Relaxed structures: Pm-3m Pd3Sn(100) on I4/mmm Ba2SnO4(001)

1 cell of Pd3Sn(100) on 1 of Ba2SnO4(001), with [001] along [010]; the film is strained by +3.8% and +3.8% in the plane and −4.4% along its normal. The learned potential PET-MAD placed the film on the substrate, for up to three pairs of terminations. DFT then relaxed up to 6 Å on each side of the interface, with the rest of the substrate held and the rest of the film rigid, and the same atoms of each slab alone.

The interface (6 Ba, 12 O, 9 Pd and 6 Sn atoms), relaxed in r2SCAN+rVV10:
33
Lattice="4.1438 0 0 0 4.1438 0 0 0 43.2" pbc="T T F"
O 4.139 0.004 6.976
Ba 2.072 2.072 7.073
O 2.069 0.001 9.017
Sn 4.14 0.001 9.015
O 4.142 2.074 9.018
Ba 2.067 2.071 10.96
O 4.143 0.005 11.084
O 2.072 2.072 13.58
Ba 0 0 13.705
O 2.072 0 15.651
O 0 2.072 15.651
Sn 2.072 2.072 15.651
Ba 0 0 17.598
O 2.072 2.072 17.722
O 0.004 4.143 20.223
Ba 2.075 2.071 20.341
O 0.004 2.071 22.277
Sn 0.004 4.143 22.291
O 2.076 4.142 22.279
Ba 2.075 2.067 24.204
O 0.005 0.002 24.359
Pd 0.015 0.028 26.739
Pd 2.09 2.111 27.055
Sn 0.017 2.1 28.664
Pd 2.085 0.037 28.764
Pd 0.014 0.033 30.608
Pd 2.088 2.108 30.634
Pd 2.084 0.036 32.513
Sn 0.017 2.105 32.474
Pd 0.016 0.033 34.406
Pd 2.094 2.108 34.407
Sn 0.019 2.104 36.242
Pd 2.087 0.039 36.251

The strained slab of Pm-3m Pd3Sn(100) alone (9 Pd and 3 Sn atoms), relaxed in r2SCAN+rVV10:
12
Lattice="4.1438 0 0 0 4.1438 0 0 0 22.4" pbc="T T F"
Pd 0.016 0.033 6.555
Pd 2.088 2.106 6.555
Sn 0.016 2.105 8.267
Pd 2.088 0.034 8.367
Pd 0.016 0.034 10.23
Pd 2.089 2.107 10.23
Pd 2.086 0.036 12.112
Sn 0.019 2.104 12.072
Pd 0.018 0.032 14.005
Pd 2.095 2.107 14.006
Pd 2.088 0.038 15.85
Sn 0.021 2.103 15.84

The interface (6 Ba, 12 O, 9 Pd and 6 Sn atoms), relaxed in r2SCAN+rVV10:
33
Lattice="4.1438 0 0 0 4.1438 0 0 0 43.2" pbc="T T F"
O 4.139 0.004 6.983
Ba 2.072 2.072 7.081
O 2.069 0.001 9.025
Sn 4.14 0.001 9.022
O 4.142 2.074 9.025
Ba 2.067 2.071 10.967
O 4.143 0.005 11.091
O 2.072 2.072 13.588
Ba 0 0 13.712
O 2.072 0 15.659
O 0 2.072 15.659
Sn 2.072 2.072 15.659
Ba 0 0 17.605
O 2.072 2.072 17.73
O 0.003 0.001 20.234
Ba 2.075 2.073 20.353
Sn 0.003 0.001 22.301
O 2.075 0.001 22.297
O 0.003 2.073 22.297
Ba 2.075 2.072 24.236
O 0.004 0.002 24.374
Sn 0.007 0.003 26.902
Pd 2.081 2.076 27.028
Pd 2.08 0.004 28.808
Pd 0.009 2.076 28.808
Sn 0.007 0.004 30.732
Pd 2.081 2.076 30.652
Pd 2.078 0.005 32.562
Pd 0.01 2.076 32.561
Pd 2.083 2.077 34.411
Sn 0.006 0.002 34.508
Pd 2.079 0.005 36.228
Pd 0.011 2.072 36.228

The strained slab of Pm-3m Pd3Sn(100) alone (9 Pd and 3 Sn atoms), relaxed in r2SCAN+rVV10:
12
Lattice="4.1438 0 0 0 4.1438 0 0 0 22.4" pbc="T T F"
Sn 0.014 0.009 6.612
Pd 2.086 2.082 6.554
Pd 2.086 0.01 8.421
Pd 0.015 2.082 8.421
Pd 2.087 2.081 10.268
Sn 0.013 0.008 10.372
Pd 2.084 0.009 12.187
Pd 0.016 2.08 12.185
Pd 2.089 2.081 14.036
Sn 0.012 0.006 14.133
Pd 2.085 0.009 15.853
Pd 0.017 2.076 15.853
